Relaxed crystal structures

Ta3B2 (P4/mbm), relaxed in LDA:
{"group": "P4/mbm", "cell": {"a": 6.113, "c": 3.245}, "sites": [["Ta", "2a", 0, 0, 0], ["Ta", "4h", 0.1778, 0.6778, 0.5], ["B", "4g", 0.3923, 0.8923, 0]]}

Ta36B24F (P4/m), no spin, relaxed in r2SCAN:
{"group": "P4/m", "cell": {"a": 8.759, "c": 9.96}, "sites": [["F", "1a", 0, 0, 0], ["Ta", "2g", 0, 0, 0.1986], ["Ta", "1b", 0, 0, 0.5], ["Ta", "2h", 0.5, 0.5, 0.1669], ["Ta", "1d", 0.5, 0.5, 0.5], ["Ta", "4i", 0, 0.5, 0.165], ["Ta", "2f", 0, 0.5, 0.5], ["Ta", "4j", 0.2559, 0.9244, 0], ["Ta", "4j", 0.7488, 0.4251, 0], ["Ta", "8l", 0.2541, 0.9258, 0.3357], ["Ta", "8l", 0.7495, 0.4261, 0.3333], ["B", "8l", 0.2503, 0.1424, 0.1674], ["B", "8l", 0.7499, 0.6402, 0.1665], ["B", "4k", 0.2506, 0.1432, 0.5], ["B", "4k", 0.7481, 0.6399, 0.5]]}
